Relaxed structures from a DFT study of interstitial H in amorphous In-Ga-Zn oxide (In:Ga:Zn = 3:1:2)

They can include metastable forms and reference structures, such as a clean host or a free molecule. Learned potentials proposed many of the starting structures, and made any amorphous part.

A periodic cell (Ga12HIn36O96Zn24, charge +1), relaxed in r2SCAN:
169
Lattice="13.0442 0 0 0 13.0442 0 0 0 13.0442" pbc="T T T"
O 3.287 0.179 0.099
O 11.733 10.014 0.073
O 5.921 1.485 0.191
O 8.926 9.639 0.226
In 2.212 11.413 0.477
O 8.938 1.71 0.64
O 1.225 7.941 0.644
In 7.557 0.172 0.871
Ga 12.163 1.38 0.894
O 0.903 1.656 0.909
O 9.555 4.268 1.038
O 6.315 4.446 1.067
O 8.236 6.867 1.108
In 10.306 11.238 1.131
O 3.648 5.66 1.257
Ga 7.95 8.634 1.407
O 6.101 9.039 1.43
O 11.757 12.746 1.397
O 3.483 2.519 1.55
O 4.188 11.354 1.584
Zn 5.26 7.089 1.662
In 12.816 9.105 1.741
In 4.542 0.664 1.771
In 10.183 6.132 1.792
Ga 9.525 2.724 2.074
Zn 4.454 4.076 2.127
O 1.064 10.845 2.104
O 8.651 11.956 2.111
In 2.215 6.962 2.178
O 11.359 2.383 2.325
O 11.213 7.81 2.525
O 6.348 0.296 2.701
In 1.914 1.825 2.738
O 11.373 10.418 2.84
In 7.324 4.787 2.927
O 3.873 8.075 2.893
In 4.703 9.985 2.982
O 11.781 5.242 3.096
O 8.447 9.097 3.111
In 12.625 12.036 3.191
O 8.338 2.871 3.422
O 5.997 6.522 3.435
O 0.848 8.107 3.443
O 0.948 3.43 3.58
Ga 12.137 3.542 3.554
O 5.641 3.586 3.586
O 8.938 5.86 3.619
O 2.722 5.695 3.848
O 1.013 0.309 3.937
O 3.607 0.908 3.917
Zn 10.308 9.187 3.924
In 7.886 11.395 3.892
In 6.816 1.658 4.221
In 12.322 6.907 4.19
In 7.033 8.115 4.306
Zn 2.669 12.269 4.346
O 6.22 10.229 4.391
O 3.349 10.477 4.486
Zn 1.75 9.327 4.69
Ga 1.726 4.529 4.834
O 11.482 12.776 4.814
In 4.032 7.003 4.871
O 7.885 0.021 5.157
O 9.298 10.467 5.239
O 11.868 3.037 5.313
Zn 5.44 4.238 5.361
O 11.485 8.407 5.39
Zn 8.914 5.723 5.531
O 0.394 5.567 5.723
In 12.579 1.169 5.796
O 0.893 10.817 5.783
O 5.447 8.228 5.895
In 3.616 1.583 6.006
O 5.7 2.249 5.956
O 2.802 3.554 5.951
O 7.304 4.701 6.037
O 8.096 7.571 5.971
O 2.564 8.084 5.951
In 4.513 10.138 6.294
In 10.287 12.104 6.339
O 4.693 5.644 6.445
O 3.441 12.245 6.437
Zn 12.594 9.682 6.619
Zn 12.063 4.391 6.702
O 10.485 5.657 6.744
O 1.353 0.887 6.778
Zn 1.27 7.01 6.902
In 8.418 9.464 6.914
Ga 1.657 12.031 6.953
Zn 7.397 12.58 6.96
Zn 11.081 7.474 7.135
In 6.421 6.793 7.31
O 11.129 0.781 7.432
In 7.141 3.146 7.435
O 5.887 11.452 7.392
Zn 3.271 4.759 7.5
O 12.885 8.052 7.701
O 11.75 11.102 7.669
O 7.799 1.204 7.836
O 8.934 11.379 7.78
O 3.937 1.406 8.116
O 9.867 8.576 8.127
Zn 4.476 12.617 8.2
O 4.01 9.657 8.348
Zn 10.232 2.185 8.38
O 8.109 6.122 8.409
O 2.308 6.268 8.393
O 11.551 3.828 8.519
Ga 9.94 5.083 8.488
O 7.129 8.72 8.454
O 8.874 3.575 8.646
Zn 3.257 7.928 8.838
O 1.496 12.062 8.778
Zn 12.375 12.716 8.792
O 5.91 4.122 8.865
In 1.998 1.428 9.025
O 2.698 3.654 9.016
O 5.094 6.971 9.228
In 10.453 10.342 9.189
In 5.905 10.312 9.252
H 4.869 6.035 9.356
O 0.029 1.333 9.505
Ga 8.679 7.631 9.481
Zn 0.102 8.063 9.632
O 10.296 6.444 9.733
In 7.705 0.701 9.808
In 4.529 2.91 9.858
Zn 7.394 4.919 9.917
O 7.363 11.747 9.971
O 1.901 8.766 10.117
O 4.362 11.835 10.053
In 1.731 5.151 10.245
In 2.511 10.778 10.212
O 11.299 12.023 10.379
O 6.009 1.549 10.532
O 9.508 1.501 10.478
O 0.006 6.299 10.493
O 11.867 9.279 10.464
In 12.406 2.905 10.587
O 9.118 9.271 10.561
O 3.172 1.511 10.832
O 7.703 6.698 10.913
Zn 5.981 7.583 10.956
Ga 11.388 5.929 11.156
O 6.133 9.483 11.23
O 10.967 4.161 11.301
O 2.935 6.385 11.425
Ga 10.465 0.224 11.453
O 1.125 3.515 11.455
Zn 12.58 10.808 11.491
In 4.791 0.228 11.619
O 7.603 3.978 11.713
In 7.944 10.721 11.663
O 1.207 11.589 11.683
O 4.684 3.952 11.803
Zn 2.165 8.13 12.002
In 10.496 8.662 12.07
O 11.474 1.601 12.227
In 9.461 3.119 12.195
O 3.228 9.874 12.313
O 9.3 12.242 12.437
Zn 2.17 2.033 12.482
Ga 4.137 5.573 12.508
Ga 6.168 3.226 12.7
Zn 7.416 5.853 12.746
O 5.529 6.792 12.707
O 10.88 6.773 12.707
O 6.357 11.901 12.68
In 5.141 10.192 12.969

A periodic cell (Ga12HIn36O96Zn24, charge +1), relaxed in HSE06:
169
Lattice="13.0442 0 0 0 13.0442 0 0 0 13.0442" pbc="T T T"
O 3.322 0.157 0.106
O 11.705 9.981 0.083
O 5.919 1.497 0.176
O 8.92 9.627 0.213
In 2.224 11.407 0.486
O 8.928 1.713 0.575
O 1.244 7.943 0.65
In 7.554 0.182 0.873
O 0.895 1.614 0.944
Ga 12.166 1.305 0.993
O 9.615 4.253 0.967
O 6.314 4.45 1.081
O 8.275 6.88 1.05
O 3.651 5.675 1.249
In 10.289 11.2 1.155
Ga 7.954 8.625 1.401
O 6.104 9.033 1.423
O 3.441 2.51 1.495
O 11.715 12.7 1.492
O 4.19 11.34 1.598
Zn 5.27 7.083 1.664
In 12.823 9.095 1.729
In 4.548 0.671 1.764
In 10.18 6.111 1.767
Ga 9.515 2.727 2.01
Zn 4.432 4.071 2.109
O 1.05 10.834 2.078
O 8.625 11.936 2.099
In 2.229 6.976 2.181
O 11.338 2.378 2.321
O 11.229 7.782 2.479
O 6.341 0.341 2.68
In 1.901 1.797 2.756
O 11.379 10.385 2.849
O 3.878 8.079 2.905
In 7.292 4.76 2.955
In 4.697 9.98 2.989
O 11.794 5.237 3.073
O 8.456 9.067 3.105
In 12.627 11.985 3.242
O 8.299 2.839 3.325
O 6.006 6.54 3.444
O 0.855 8.108 3.431
Ga 12.148 3.539 3.52
O 0.962 3.416 3.582
O 5.597 3.59 3.582
O 8.932 5.816 3.562
O 2.733 5.698 3.84
O 1.021 0.261 3.922
O 3.59 0.936 3.896
Zn 10.305 9.167 3.924
In 7.903 11.413 3.9
In 12.327 6.91 4.147
In 6.808 1.677 4.219
In 7.003 8.156 4.29
O 6.239 10.246 4.347
Zn 2.681 12.278 4.362
O 3.368 10.482 4.508
Zn 1.767 9.316 4.708
Ga 1.735 4.534 4.823
In 4.03 7.003 4.877
O 11.504 12.743 4.874
O 7.841 0.033 5.137
O 9.291 10.476 5.246
O 11.847 3.018 5.256
Zn 5.47 4.229 5.38
O 11.505 8.401 5.363
Zn 8.847 5.725 5.488
O 0.385 5.569 5.675
In 12.52 1.189 5.846
O 0.912 10.806 5.819
O 5.672 2.218 5.946
O 7.403 4.465 5.883
O 2.539 8.035 5.941
O 5.402 8.289 5.876
In 3.612 1.608 6.003
O 2.82 3.587 5.959
O 8.034 7.591 5.951
In 4.51 10.186 6.307
O 4.764 5.678 6.448
In 10.323 12.073 6.393
O 3.405 12.301 6.423
Zn 11.996 4.428 6.586
Zn 12.613 9.675 6.644
O 10.426 5.716 6.661
O 1.291 0.906 6.794
Zn 1.244 6.976 6.904
In 8.431 9.466 6.908
Zn 7.401 12.589 6.947
Ga 1.629 12.071 6.962
Zn 11.07 7.488 7.099
In 7.15 3.122 7.43
In 6.358 6.956 7.352
O 5.859 11.497 7.396
O 11.14 0.77 7.493
Zn 3.31 4.776 7.516
O 12.872 8.035 7.705
O 11.751 11.078 7.703
O 7.785 1.198 7.849
O 8.935 11.368 7.78
O 3.889 1.429 8.113
O 9.854 8.568 8.127
Zn 4.447 12.649 8.206
O 11.446 3.88 8.342
O 8.044 6.158 8.335
O 4.008 9.689 8.332
Ga 9.914 5.07 8.389
O 2.324 6.277 8.389
O 7.101 8.787 8.423
Zn 10.321 2.252 8.475
O 8.807 3.608 8.722
O 5.883 4.091 8.835
Zn 3.232 7.965 8.831
O 1.478 12.104 8.793
Zn 12.382 12.766 8.848
In 1.995 1.469 9.052
O 2.698 3.678 9.054
O 5.071 7.023 9.241
In 10.463 10.317 9.205
In 5.893 10.357 9.255
H 4.858 6.09 9.362
Ga 8.69 7.596 9.464
O 0.037 1.438 9.566
Zn 0.102 8.055 9.637
O 10.253 6.374 9.698
In 7.717 0.707 9.806
In 4.534 2.911 9.877
Zn 7.405 4.894 9.856
O 7.369 11.76 9.985
O 1.893 8.801 10.12
O 4.339 11.846 10.054
In 2.489 10.81 10.227
In 1.75 5.167 10.258
O 0.003 6.26 10.449
O 11.303 12.018 10.391
O 6.008 1.526 10.507
O 9.517 1.489 10.508
O 11.857 9.259 10.477
O 9.121 9.25 10.558
O 3.189 1.528 10.854
O 7.686 6.683 10.861
In 12.617 2.76 11.017
Zn 5.995 7.611 10.967
Ga 11.383 5.858 11.085
O 6.13 9.513 11.226
O 11.068 4.059 11.272
O 2.95 6.405 11.421
Ga 10.447 0.195 11.474
Zn 12.559 10.786 11.519
In 4.801 0.232 11.611
O 1.292 3.595 11.644
O 7.6 3.987 11.711
In 7.949 10.713 11.658
O 1.196 11.556 11.71
O 4.69 3.955 11.818
Zn 2.195 8.153 12.01
In 9.455 3.138 12.14
In 10.486 8.625 12.072
O 11.508 1.489 12.313
O 3.253 9.894 12.322
Ga 4.143 5.583 12.504
O 9.307 12.206 12.451
Zn 2.365 2.115 12.645
O 10.873 6.723 12.625
Ga 6.18 3.241 12.715
Zn 7.427 5.86 12.717
O 5.542 6.787 12.699
O 6.363 11.911 12.681
In 5.157 10.211 12.982

A periodic cell (Ga12HIn36O96Zn24, charge +1), relaxed in r2SCAN:
169
Lattice="13.0442 0 0 0 13.0442 0 0 0 13.0442" pbc="T T T"
O 11.8 10.023 0.077
O 3.388 0.082 0.155
O 5.955 1.463 0.213
O 8.97 9.66 0.222
In 2.257 11.355 0.531
O 8.97 1.725 0.551
O 1.256 8.039 0.714
Ga 12.198 1.413 0.812
In 7.604 0.182 0.888
O 0.927 1.741 0.908
O 9.592 4.294 0.987
O 8.244 6.92 1.043
In 10.321 11.244 1.074
O 6.316 4.419 1.168
O 3.621 5.614 1.271
O 11.774 12.765 1.287
Ga 7.959 8.674 1.385
O 6.117 8.997 1.441
O 3.492 2.44 1.511
Zn 5.262 7.03 1.641
O 4.225 11.257 1.622
In 10.104 6.153 1.796
In 12.81 9.104 1.797
In 4.589 0.571 1.88
Ga 9.556 2.737 1.986
Zn 4.455 4.024 2.109
O 8.716 11.971 2.124
In 2.243 6.967 2.22
O 11.384 2.389 2.261
O 1.197 11.061 2.316
O 11.183 7.806 2.534
O 6.443 0.291 2.759
In 1.913 1.884 2.791
O 11.404 10.426 2.801
O 3.915 8.057 2.867
O 8.384 9.118 3.123
In 4.798 9.929 3.06
In 7.221 4.624 3.168
O 11.557 5.221 3.218
In 12.501 12.151 3.152
O 8.37 2.808 3.331
O 0.932 3.582 3.433
O 5.91 6.39 3.422
Ga 12.129 3.537 3.53
O 0.827 8.092 3.469
O 5.527 3.403 3.627
O 8.735 6.015 3.663
O 3.461 0.635 3.763
O 0.83 0.463 3.941
O 2.759 5.711 3.883
Zn 10.305 9.22 3.907
In 7.871 11.455 3.892
Zn 2.371 12.012 3.86
In 12.295 6.879 4.206
In 7.306 7.705 4.201
In 6.895 1.659 4.309
O 3.327 10.439 4.477
O 6.128 10.575 4.499
Ga 1.774 4.497 4.82
Zn 1.806 9.242 4.766
O 11.39 12.801 4.779
In 4.135 6.98 4.87
O 8.075 0.059 5.215
O 9.304 10.468 5.2
O 11.935 3.004 5.289
Zn 4.941 3.943 5.391
O 11.453 8.404 5.37
O 2.982 3.315 5.53
Zn 8.892 5.585 5.616
In 12.607 1.118 5.747
O 7.489 4.254 5.655
O 0.417 5.505 5.716
O 5.566 8.298 5.741
O 0.904 10.782 5.761
In 3.519 1.325 5.977
O 5.624 2.03 5.999
O 8.148 7.504 6.038
O 2.625 7.983 5.954
In 4.676 10.294 6.193
In 10.206 12.155 6.295
O 4.868 5.608 6.416
O 3.512 12.224 6.524
Zn 12.559 9.692 6.583
Zn 12.058 4.353 6.677
O 10.503 5.638 6.74
O 1.351 0.775 6.768
Zn 1.283 6.954 6.863
In 8.449 9.458 6.853
Ga 1.718 11.941 6.928
Zn 7.433 12.631 6.977
Zn 11.079 7.469 7.126
In 7.072 3.14 7.342
O 11.092 0.806 7.391
In 6.347 7.033 7.38
O 5.958 11.556 7.461
O 12.891 8.054 7.648
O 11.729 11.131 7.624
O 7.936 1.25 7.847
O 8.937 11.363 7.776
O 9.87 8.574 8.118
O 3.85 1.401 8.189
Zn 9.991 2.123 8.231
Zn 4.001 5.287 8.17
O 4.084 9.758 8.24
O 8.051 6.123 8.338
Zn 4.517 12.641 8.259
O 2.312 6.447 8.403
O 7.173 8.796 8.444
O 11.491 3.803 8.487
Ga 9.877 5.085 8.463
O 8.794 3.608 8.616
Zn 12.262 12.753 8.716
O 5.849 4.051 8.799
Zn 3.324 8.069 8.76
O 1.542 11.999 8.784
In 2.012 1.119 9.135
O 2.883 3.932 9.119
O 5.002 6.944 9.094
In 10.44 10.356 9.159
In 5.912 10.332 9.261
O 0.042 1.296 9.478
Ga 8.653 7.634 9.461
Zn 0.135 8.143 9.569
O 10.234 6.426 9.716
In 7.699 0.714 9.814
Zn 7.262 4.963 9.847
In 4.476 2.873 9.913
O 7.362 11.767 10.003
In 1.732 5.341 10.126
O 1.923 8.805 10.129
O 4.365 11.841 10.112
In 12.24 2.892 10.347
In 2.528 10.789 10.285
O 11.891 9.339 10.435
O 11.278 12.053 10.359
O 5.975 1.511 10.504
O 9.492 1.541 10.477
O 13.009 6.381 10.454
O 9.137 9.265 10.56
O 7.621 6.714 10.842
Zn 5.823 7.507 10.798
O 3.119 1.496 10.936
Ga 11.359 5.965 11.121
O 6.124 9.437 11.22
O 11.003 4.187 11.325
O 0.939 3.664 11.357
Ga 10.453 0.256 11.451
Zn 12.587 10.873 11.467
O 2.813 6.373 11.562
In 4.878 0.181 11.677
O 7.538 4.026 11.71
In 7.944 10.694 11.657
O 1.226 11.617 11.757
O 4.658 3.897 11.879
Zn 2.155 8.157 12.027
In 10.55 8.691 12.049
O 11.522 1.617 12.145
In 9.415 3.188 12.133
H 0.593 4.053 12.172
O 3.237 9.866 12.331
O 9.3 12.245 12.418
Ga 4.1 5.54 12.514
Zn 2.43 1.824 12.731
Zn 7.381 5.911 12.702
O 5.493 6.767 12.66
O 10.895 6.799 12.688
O 6.389 11.859 12.728
Ga 6.17 3.241 12.782
In 5.163 10.133 12.986

A periodic cell (Ga12HIn36O96Zn24, charge +1), relaxed in HSE06:
169
Lattice="13.0442 0 0 0 13.0442 0 0 0 13.0442" pbc="T T T"
O 11.782 10.018 0.084
O 3.405 0.072 0.163
O 5.958 1.469 0.192
O 8.961 9.659 0.213
In 2.283 11.347 0.542
O 8.958 1.729 0.56
O 1.262 8.043 0.733
Ga 12.184 1.41 0.816
In 7.592 0.189 0.896
O 0.912 1.732 0.909
O 9.611 4.291 0.991
O 8.259 6.921 1.037
In 10.306 11.241 1.081
O 6.307 4.412 1.184
O 3.628 5.634 1.274
O 11.744 12.769 1.3
Ga 7.963 8.672 1.382
O 6.121 8.995 1.431
O 3.478 2.438 1.518
Zn 5.268 7.027 1.641
O 4.242 11.247 1.623
In 10.094 6.143 1.813
In 12.791 9.075 1.785
In 4.583 0.589 1.882
Ga 9.548 2.74 1.991
Zn 4.448 4.025 2.111
O 8.681 11.944 2.115
In 2.257 6.982 2.233
O 11.376 2.396 2.26
O 1.216 11.091 2.314
O 11.188 7.785 2.524
O 6.43 0.338 2.744
In 1.894 1.876 2.784
O 11.415 10.415 2.785
O 3.924 8.06 2.878
O 8.39 9.088 3.122
In 4.803 9.924 3.058
In 12.508 12.14 3.133
In 7.205 4.619 3.172
O 11.56 5.222 3.234
O 8.351 2.811 3.322
O 0.936 3.579 3.427
O 5.918 6.396 3.426
Ga 12.135 3.538 3.524
O 0.823 8.09 3.462
O 5.521 3.416 3.64
O 3.439 0.642 3.744
O 8.721 5.992 3.664
Zn 2.389 12.008 3.84
O 0.804 0.471 3.921
O 2.764 5.717 3.885
Zn 10.311 9.218 3.905
In 7.876 11.468 3.905
In 12.303 6.881 4.197
In 7.317 7.69 4.196
In 6.88 1.675 4.313
O 3.347 10.438 4.482
O 6.132 10.587 4.476
Ga 1.776 4.498 4.81
Zn 1.827 9.238 4.774
O 11.413 12.747 4.787
In 4.144 6.983 4.877
O 8.045 0.073 5.2
O 9.296 10.469 5.197
O 11.948 2.981 5.274
Zn 4.923 3.94 5.404
O 11.46 8.387 5.365
O 2.966 3.309 5.535
Zn 8.873 5.572 5.627
In 12.605 1.096 5.72
O 7.497 4.215 5.666
O 0.418 5.493 5.709
O 5.57 8.308 5.731
O 0.929 10.754 5.796
O 2.619 7.951 5.94
In 3.501 1.333 5.998
O 5.607 2.032 6.002
O 8.146 7.513 6.027
In 4.708 10.319 6.18
In 10.236 12.119 6.301
O 4.88 5.621 6.419
O 3.517 12.246 6.506
Zn 12.576 9.682 6.607
Zn 12.045 4.335 6.657
O 10.499 5.626 6.741
O 1.321 0.747 6.76
Zn 1.282 6.938 6.87
In 8.469 9.45 6.851
Ga 1.733 11.937 6.935
Zn 7.456 12.639 6.977
Zn 11.081 7.459 7.123
O 11.073 0.8 7.366
In 7.056 3.138 7.351
In 6.347 7.065 7.377
O 5.962 11.583 7.461
O 11.73 11.125 7.642
O 12.89 8.043 7.656
O 8.952 11.351 7.759
O 7.932 1.261 7.862
O 9.878 8.575 8.118
O 3.801 1.397 8.2
Zn 9.964 2.124 8.206
Zn 4.024 5.321 8.191
O 4.126 9.77 8.208
O 8.042 6.138 8.32
Zn 4.496 12.635 8.266
O 2.313 6.473 8.419
O 7.185 8.816 8.429
O 11.47 3.774 8.476
Ga 9.881 5.073 8.457
O 8.777 3.62 8.619
Zn 3.334 8.097 8.745
Zn 12.204 12.789 8.714
O 5.853 4.031 8.811
O 1.602 11.991 8.795
O 2.918 3.984 9.15
O 5.016 6.973 9.084
In 2.002 1.072 9.176
In 5.931 10.35 9.248
In 10.448 10.346 9.166
Ga 8.659 7.629 9.447
O 0.038 1.3 9.481
Zn 0.146 8.149 9.579
O 10.232 6.413 9.702
In 7.683 0.722 9.82
Zn 7.275 4.959 9.831
In 4.461 2.873 9.92
O 7.379 11.775 10.001
In 1.742 5.366 10.133
O 1.94 8.823 10.139
O 4.364 11.835 10.127
In 12.228 2.895 10.337
In 2.537 10.794 10.319
O 13.004 6.374 10.443
O 11.891 9.345 10.441
O 11.263 12.059 10.364
O 5.941 1.484 10.469
O 9.462 1.534 10.5
O 9.145 9.271 10.556
O 7.629 6.714 10.823
Zn 5.843 7.526 10.796
O 3.107 1.497 10.947
Ga 11.355 5.961 11.11
O 6.13 9.461 11.21
O 0.909 3.686 11.32
O 10.988 4.181 11.309
Ga 10.435 0.258 11.46
Zn 12.575 10.883 11.482
O 2.809 6.37 11.585
In 4.879 0.184 11.68
O 7.548 4.025 11.727
In 7.95 10.702 11.651
O 1.234 11.588 11.784
O 4.662 3.898 11.887
Zn 2.175 8.162 12.043
In 10.545 8.697 12.044
O 11.511 1.613 12.149
In 9.415 3.188 12.145
H 0.577 4.057 12.143
O 3.262 9.869 12.351
O 9.302 12.237 12.429
Ga 4.109 5.541 12.52
O 5.504 6.759 12.649
Zn 7.394 5.925 12.684
O 10.893 6.811 12.662
O 6.396 11.868 12.721
Zn 2.435 1.81 12.752
Ga 6.173 3.251 12.791
In 5.185 10.147 12.987

A periodic cell (Ga12HIn36O96Zn24, charge +1), relaxed in r2SCAN:
169
Lattice="13.0442 0 0 0 13.0442 0 0 0 13.0442" pbc="T T T"
O 11.782 10.032 0.081
O 3.351 0.097 0.161
O 5.923 1.479 0.243
O 8.948 9.686 0.219
In 2.235 11.358 0.523
O 8.922 1.742 0.573
O 1.237 8.047 0.722
Ga 12.159 1.43 0.828
In 7.572 0.189 0.897
O 0.89 1.769 0.917
O 9.599 4.295 0.996
O 8.254 6.932 0.999
In 10.302 11.255 1.078
O 6.304 4.446 1.207
O 3.609 5.629 1.291
O 11.767 12.768 1.284
Ga 7.957 8.667 1.379
O 3.462 2.454 1.525
O 6.108 8.994 1.45
O 4.207 11.275 1.614
Zn 5.252 7.033 1.671
In 10.065 6.156 1.839
In 12.779 9.099 1.794
In 4.55 0.584 1.88
Ga 9.503 2.756 2.012
Zn 4.446 4.03 2.114
O 8.72 12.019 2.136
In 2.216 6.968 2.226
O 11.337 2.382 2.286
O 1.2 11.088 2.333
O 11.188 7.801 2.536
O 6.389 0.25 2.771
In 1.881 1.899 2.8
O 11.393 10.433 2.806
O 3.868 8.069 2.886
In 4.74 9.94 3.04
O 8.452 9.127 3.083
O 11.546 5.226 3.233
In 12.477 12.161 3.158
In 7.191 4.694 3.273
O 8.315 2.825 3.357
O 0.898 3.592 3.443
Ga 12.093 3.538 3.538
O 5.903 6.499 3.492
O 0.81 8.108 3.47
O 5.496 3.441 3.648
O 8.732 6.059 3.646
O 3.434 0.647 3.781
O 0.796 0.483 3.949
O 2.717 5.721 3.903
Zn 10.303 9.208 3.914
In 7.875 11.421 3.878
Zn 2.335 12.031 3.865
In 12.286 6.883 4.214
In 6.844 1.648 4.292
In 7.131 8.005 4.259
O 6.258 10.234 4.421
O 3.338 10.474 4.498
Zn 1.779 9.275 4.739
Ga 1.733 4.5 4.836
O 11.36 12.809 4.787
In 4.083 6.981 4.9
O 7.979 0.022 5.202
O 9.29 10.466 5.224
O 11.906 3.016 5.301
Zn 4.883 3.944 5.408
O 11.449 8.411 5.378
O 2.935 3.314 5.546
Zn 8.857 5.71 5.583
O 7.456 4.346 5.668
O 0.393 5.525 5.734
O 0.883 10.807 5.749
In 12.575 1.131 5.756
O 5.432 8.295 5.895
In 3.486 1.327 5.99
O 5.594 2.044 5.993
O 8.054 7.57 6.021
O 2.583 8.038 5.961
In 4.55 10.225 6.278
In 10.196 12.146 6.311
O 4.814 5.601 6.434
Zn 12.547 9.702 6.58
O 3.478 12.211 6.556
Zn 12.017 4.378 6.673
O 10.466 5.67 6.736
O 1.328 0.791 6.771
Zn 1.264 6.982 6.879
In 8.412 9.484 6.892
Ga 1.675 11.96 6.94
Zn 7.393 12.621 6.987
Zn 11.067 7.486 7.141
In 7.055 3.168 7.317
O 11.071 0.808 7.403
In 6.313 7.014 7.414
O 5.92 11.499 7.434
O 11.716 11.134 7.631
O 12.873 8.076 7.663
O 7.885 1.257 7.83
O 8.915 11.385 7.796
O 9.846 8.586 8.124
O 3.838 1.401 8.195
Zn 9.98 2.14 8.238
Zn 3.964 5.272 8.18
O 8.032 6.136 8.336
Zn 4.505 12.639 8.263
O 2.285 6.436 8.412
O 3.993 9.776 8.355
O 11.45 3.808 8.478
Ga 9.838 5.102 8.45
O 7.142 8.796 8.48
O 8.761 3.616 8.61
Zn 12.256 12.761 8.73
O 5.833 4.057 8.8
Zn 3.296 8.04 8.845
O 1.499 12.015 8.795
O 2.858 3.917 9.141
O 4.971 6.933 9.131
In 2.001 1.139 9.152
In 10.433 10.359 9.171
In 5.886 10.338 9.286
O 0.028 1.316 9.485
Ga 8.628 7.644 9.474
Zn 0.104 8.138 9.586
O 10.209 6.437 9.711
In 7.677 0.738 9.805
In 4.472 2.886 9.935
Zn 7.249 4.955 9.857
O 7.327 11.79 10.001
In 1.707 5.333 10.144
O 4.351 11.867 10.12
O 1.883 8.796 10.162
In 12.21 2.907 10.344
In 2.526 10.777 10.259
O 12.98 6.365 10.441
O 11.868 9.341 10.446
O 11.27 12.06 10.367
O 5.964 1.526 10.531
O 9.479 1.548 10.462
O 9.117 9.278 10.565
O 7.602 6.706 10.843
Zn 5.812 7.51 10.821
O 3.104 1.514 10.949
Ga 11.329 5.975 11.121
O 6.118 9.441 11.233
O 10.97 4.197 11.314
Ga 10.434 0.267 11.447
O 0.91 3.661 11.376
Zn 12.578 10.872 11.472
O 2.788 6.372 11.576
In 4.856 0.197 11.691
O 7.523 4.026 11.731
In 7.93 10.718 11.654
O 1.222 11.608 11.742
O 4.649 3.909 11.902
Zn 2.135 8.163 12.045
In 10.522 8.697 12.061
O 11.48 1.638 12.16
In 9.405 3.192 12.157
H 0.557 4.051 12.187
O 3.233 9.868 12.334
O 9.279 12.265 12.419
Ga 4.084 5.553 12.53
Zn 2.39 1.838 12.736
Zn 7.362 5.905 12.71
O 5.475 6.779 12.678
O 10.893 6.811 12.688
O 6.367 11.87 12.732
Ga 6.159 3.26 12.822
In 5.156 10.132 12.992
